Relaxed structures from a DFT study of one Zr atom on free-standing graphene with a single C vacancy

They can include metastable forms and reference structures, such as a clean host or a free molecule. Learned potentials proposed many of the starting structures, and made any amorphous part.

A slab (C71Zr, net moment 2 μB), relaxed in r2SCAN+rVV10:
72
Lattice="14.7285 0 0 -7.3642 12.7552 0 0 0 14" pbc="T T F"
C 7.361 0 6.015
C 7.361 1.417 6.03
C 8.588 2.127 6.05
C 6.135 3.543 6.045
C 8.587 3.543 6.043
C 7.361 4.251 6.032
C 9.814 4.25 6.049
C -2.46 5.672 6.023
C -0.003 5.672 6.036
C 2.453 5.672 6.023
C 4.907 5.668 6.029
C 7.361 5.666 6.043
C 9.815 5.668 6.028
C -1.232 6.379 6.004
C 1.225 6.379 6.003
C 3.68 6.376 6.013
C 6.135 6.375 6.049
C 8.587 6.376 6.049
C 11.042 6.376 6.013
C -3.683 7.79 6.024
C -1.23 7.794 5.979
C 1.224 7.794 5.977
C 3.676 7.79 6.02
C -2.457 8.501 6.005
C -0.004 8.503 5.971
C 2.45 8.501 6.001
C -2.455 9.918 6.039
C -0.003 9.919 5.978
C 2.448 9.918 6.033
C -1.229 10.628 6.005
C 1.222 10.628 6.002
C -1.227 12.045 6.026
C 1.22 12.045 6.022
C 4.917 0 6.103
C 9.804 0 6.096
C 4.91 1.418 6.118
C 9.812 1.418 6.112
C 6.134 2.127 6.053
C 3.682 3.544 6.116
C 11.039 3.544 6.112
C -0.003 4.261 6.146
C 2.458 4.26 6.1
C 4.908 4.25 6.052
C 12.264 4.26 6.098
C 6.133 7.79 6.11
C 8.588 7.79 6.113
C 4.902 8.492 6.094
C 9.82 8.493 6.1
C -3.677 10.623 6.15
C 3.669 10.623 6.141
C 3.681 2.126 6.202
C 11.041 2.126 6.196
C -1.24 3.563 6.202
C 1.234 3.563 6.201
C 7.361 8.5 6.196
C -4.9 9.901 6.204
C 4.893 9.901 6.196
C -3.663 12.044 6.206
C 3.656 12.043 6.198
C 2.465 1.424 6.394
C 12.257 1.424 6.388
C -1.243 2.164 6.432
C 1.236 2.165 6.434
C 7.36 9.904 6.389
C -6.113 10.598 6.435
C 6.105 10.598 6.429
C -4.873 12.745 6.438
C 4.866 12.745 6.43
C -0.003 1.549 6.694
C -6.027 11.98 6.697
C 6.018 11.978 6.691
Zr 14.719 0 8.029
